Relaxed crystal structures

CuCdAsO4 (Cmcm), relaxed in r2SCAN:
{"group": "Cmcm", "cell": {"a": 5.922, "b": 9.137, "c": 6.476}, "sites": [["Cu", "4c", 0, 0.3045, 0.25], ["Cd", "4a", 0, 0, 0], ["As", "4c", 0, 0.6403, 0.25], ["O", "8f", 0, 0.2521, 0.5375], ["O", "8g", 0.2262, 0.5232, 0.25]]}

RbPbAsO4 (P21/m), relaxed in r2SCAN:
{"group": "P2_1/m", "cell": {"a": 6.335, "b": 5.948, "c": 7.918, "beta": 113.87}, "sites": [["Rb", "2e", 0.1819, 0.25, 0.4527], ["Pb", "2e", 0.305, 0.25, 0.0185], ["As", "2e", 0.7669, 0.25, 0.7997], ["O", "2e", 0.938, 0.25, 0.6842], ["O", "2e", 0.9451, 0.25, 0.0306], ["O", "4f", 0.4064, 0.5197, 0.2486]]}

RbPbAsO4 (Pnma), relaxed in r2SCAN:
{"group": "Pnma", "cell": {"a": 7.875, "b": 5.997, "c": 10.408}, "sites": [["Rb", "4c", 0.6418, 0.25, 0.4159], ["Pb", "4c", 0.9674, 0.25, 0.6923], ["As", "4c", 0.1963, 0.25, 0.4288], ["O", "4c", -0.0139, 0.25, 0.464], ["O", "4c", 0.3123, 0.25, 0.5646], ["O", "8d", 0.2438, 0.0208, 0.3385]]}

ZnScGaO4 (P21/m), relaxed in r2SCAN:
{"group": "P2_1/m", "cell": {"a": 5.669, "b": 3.234, "c": 8.91, "beta": 102.42}, "sites": [["Sc", "2e", 0.2411, 0.25, -0.0045], ["Zn", "2e", 0.0341, 0.25, 0.3523], ["Ga", "2e", 0.5316, 0.75, 0.3358], ["O", "2e", 0.9571, 0.25, 0.1155], ["O", "2e", 0.4561, 0.75, 0.1181], ["O", "2e", 0.3931, 0.25, 0.3774], ["O", "2e", 0.8604, 0.75, 0.3854]]}
